Relaxed structures: P63/mmc MoTe2(0001) on C2/m BaBiO3(001)

6 cells of MoTe2(0001) on 2 of BaBiO3(001), with [1-100] along [010]; the film is strained by −0.1% and −0.2% in the plane and +0.2% along its normal. The learned potential PET-MAD placed the film on the substrate, for up to three pairs of terminations. DFT then relaxed up to 6 Å on each side of the interface, with the rest of the substrate held and the rest of the film rigid, and the same atoms of each slab alone.

The interface (20 Ba, 20 Bi, 24 Mo, 60 O and 48 Te atoms), relaxed in r2SCAN+rVV10:
172
Lattice="3.0682 5.3104 0 -9.1913 5.3104 0 0 0 67.2" pbc="T T F"
Bi -5.901 6.879 7.448
O -4.17 5.946 8.001
O -0.716 0.741 8.115
Ba -0.227 3.378 8.508
Ba -2.462 8.425 8.531
O -5.448 8.48 8.691
O -2.85 3.328 8.823
O -6.971 5.787 8.844
O -1.29 5.941 8.783
Bi -5.906 10.453 9.625
Bi -2.916 5.165 9.733
O 1.499 4.32 10.47
O -4.651 4.532 10.738
O -0.059 1.663 10.761
Ba 0.21 6.836 10.827
O -3.141 7.017 10.756
Ba -5.922 6.991 11.035
O -4.804 9.725 11.23
O -1.658 4.422 11.294
Bi 0.149 3.403 12.191
Bi -2.873 8.735 12.244
O -4.151 2.398 13.179
O -7.212 7.708 13.179
Ba -9.049 5.228 13.535
Ba -2.919 5.228 13.535
O -1.187 2.403 13.755
O -5.736 5.138 13.755
O 0.394 5.138 13.755
O -4.248 7.713 13.755
Bi -2.917 1.686 14.76
Bi -5.979 6.996 14.76
O -3.16 3.543 15.765
O -7.709 6.278 15.765
O -1.579 6.278 15.765
O -6.221 8.854 15.765
Ba -5.977 3.453 15.985
Ba 0.153 3.453 15.985
O -1.684 0.973 16.34
O -4.745 6.283 16.34
Bi -9.066 5.238 17.286
Bi -2.936 5.238 17.286
O -7.256 4.192 18.231
O -1.126 4.192 18.231
Ba -2.963 1.712 18.587
Ba -6.025 7.022 18.587
O 0.35 1.622 18.806
O -4.292 4.197 18.806
O 1.837 4.197 18.806
O -2.712 6.933 18.806
Bi -6.023 3.48 19.811
Bi 0.107 3.48 19.811
O -1.624 2.762 20.817
O -6.266 5.337 20.817
O -0.136 5.337 20.817
O -4.685 8.073 20.817
Ba -9.082 5.248 21.036
Ba -2.953 5.248 21.036
O -4.789 2.767 21.392
O 1.34 2.767 21.392
Bi -2.98 1.722 22.337
Bi -6.042 7.032 22.337
O -1.171 0.676 23.283
O -4.232 5.987 23.283
Ba -6.069 3.506 23.639
Ba 0.061 3.506 23.639
O -2.756 3.417 23.858
O -7.398 5.992 23.858
O -1.268 5.992 23.858
O -5.818 8.727 23.858
Bi -9.128 5.274 24.863
Bi -2.999 5.274 24.863
O -0.18 1.821 25.868
O -4.729 4.557 25.868
O 1.401 4.557 25.868
O -3.241 7.132 25.868
Ba -2.997 1.732 26.088
Ba -6.058 7.042 26.088
O -7.895 4.561 26.444
O -1.765 4.561 26.444
Bi -6.106 3.534 27.387
Bi 0.056 3.552 27.441
O -4.138 2.574 28.313
O -7.341 7.867 28.323
Ba -3.126 5.314 28.506
Ba 0.014 0.091 28.757
O -5.902 5.268 28.835
O -4.386 7.78 28.844
O 0.264 5.287 28.877
O -1.256 2.568 29.165
Bi -6.099 7.124 29.898
Bi -3.093 1.828 29.972
O -2.103 6.638 30.619
O -3.496 3.835 30.8
O -7.734 6.342 30.839
O -6.162 8.961 30.819
Ba 0.4 3.573 31.136
Ba -6.531 3.872 31.117
O 0.711 6.234 31.606
O -4.863 6.284 31.569
Bi -3.043 5.445 32.027
Te -0.872 1.927 34.845
Te -3.95 3.674 34.904
Te -7.001 5.466 34.857
Te -0.839 5.462 34.889
Te -3.934 7.264 34.901
Te -7.001 9.002 34.857
Mo -2.894 1.919 36.676
Mo -5.987 3.714 36.693
Mo 0.155 3.679 36.674
Mo -9.044 5.468 36.651
Mo -2.903 5.467 36.663
Mo -5.99 7.232 36.662
Te -0.863 1.918 38.471
Te -3.927 3.697 38.469
Te -7.014 5.479 38.471
Te -0.864 5.46 38.466
Te -3.94 7.232 38.465
Te -6.993 9.01 38.459
Te -2.91 1.915 41.965
Te -5.973 3.685 41.965
Te 0.156 3.685 41.965
Te -9.037 5.455 41.965
Te -2.907 5.455 41.965
Te -5.971 7.226 41.965
Mo -0.865 1.914 43.761
Mo -3.929 3.685 43.761
Mo -6.993 5.455 43.761
Mo -0.863 5.455 43.761
Mo -3.927 7.225 43.761
Mo -6.99 8.995 43.761
Te -2.91 1.913 45.558
Te -5.974 3.683 45.558
Te 0.156 3.683 45.558
Te -9.037 5.453 45.558
Te -2.908 5.453 45.558
Te -5.971 7.223 45.558
Te -0.867 1.915 49.1
Te -3.931 3.685 49.1
Te -6.995 5.455 49.1
Te -0.865 5.455 49.1
Te -3.929 7.225 49.1
Te -6.993 8.995 49.1
Mo -2.913 1.915 50.898
Mo -5.977 3.685 50.898
Mo 0.153 3.685 50.898
Mo -9.04 5.455 50.898
Mo -2.911 5.455 50.898
Mo -5.974 7.225 50.898
Te -0.867 1.914 52.695
Te -3.931 3.684 52.695
Te -6.995 5.454 52.695
Te -0.865 5.454 52.695
Te -3.929 7.225 52.695
Te -6.992 8.995 52.695
Te -2.911 1.919 56.176
Te -5.975 3.689 56.176
Te 0.155 3.689 56.176
Te -9.039 5.459 56.176
Te -2.909 5.459 56.176
Te -5.973 7.229 56.176
Mo -0.868 1.919 57.972
Mo -3.932 3.689 57.972
Mo -6.995 5.459 57.972
Mo -0.866 5.459 57.972
Mo -3.929 7.229 57.972
Mo -6.993 8.999 57.972
Te -2.91 1.916 59.764
Te -5.974 3.686 59.764
Te 0.156 3.686 59.764
Te -9.038 5.457 59.764
Te -2.908 5.457 59.764
Te -5.972 7.227 59.764

The strained slab of P63/mmc MoTe2(0001) alone (24 Mo and 48 Te atoms), relaxed in r2SCAN+rVV10:
72
Lattice="3.0682 5.3104 0 -9.1913 5.3104 0 0 0 38.4" pbc="T T F"
Te -0.899 1.941 6.762
Te -3.963 3.712 6.763
Te -7.027 5.482 6.762
Te -0.897 5.482 6.763
Te -3.961 7.252 6.762
Te -7.025 9.022 6.762
Mo -2.946 1.942 8.553
Mo -6.01 3.713 8.553
Mo 0.12 3.712 8.553
Mo -9.073 5.482 8.553
Mo -2.944 5.483 8.554
Mo -6.007 7.253 8.553
Te -0.899 1.942 10.348
Te -3.963 3.712 10.349
Te -7.027 5.483 10.348
Te -0.896 5.482 10.348
Te -3.961 7.253 10.349
Te -7.025 9.023 10.348
Te -2.949 1.949 13.838
Te -6.013 3.719 13.838
Te 0.117 3.719 13.838
Te -9.077 5.489 13.838
Te -2.947 5.489 13.838
Te -6.011 7.26 13.838
Mo -0.905 1.948 15.634
Mo -3.969 3.719 15.634
Mo -7.032 5.489 15.634
Mo -0.903 5.489 15.634
Mo -3.966 7.259 15.634
Mo -7.03 9.029 15.634
Te -2.95 1.947 17.432
Te -6.013 3.717 17.432
Te 0.116 3.717 17.432
Te -9.077 5.487 17.432
Te -2.947 5.487 17.432
Te -6.011 7.258 17.432
Te -0.907 1.949 20.974
Te -3.971 3.719 20.974
Te -7.035 5.489 20.974
Te -0.905 5.489 20.974
Te -3.969 7.259 20.974
Te -7.032 9.029 20.974
Mo -2.953 1.949 22.771
Mo -6.016 3.719 22.771
Mo 0.113 3.719 22.771
Mo -9.08 5.489 22.771
Mo -2.95 5.489 22.771
Mo -6.014 7.259 22.771
Te -0.907 1.948 24.568
Te -3.971 3.718 24.568
Te -7.034 5.488 24.568
Te -0.905 5.488 24.568
Te -3.968 7.259 24.568
Te -7.032 9.029 24.568
Te -2.951 1.953 28.05
Te -6.015 3.723 28.05
Te 0.115 3.723 28.05
Te -9.079 5.493 28.05
Te -2.949 5.493 28.05
Te -6.013 7.263 28.05
Mo -0.907 1.953 29.845
Mo -3.971 3.723 29.845
Mo -7.035 5.493 29.845
Mo -0.905 5.493 29.845
Mo -3.969 7.263 29.845
Mo -7.033 9.034 29.845
Te -2.95 1.95 31.638
Te -6.014 3.72 31.638
Te 0.116 3.72 31.638
Te -9.078 5.491 31.638
Te -2.948 5.491 31.638
Te -6.012 7.261 31.638
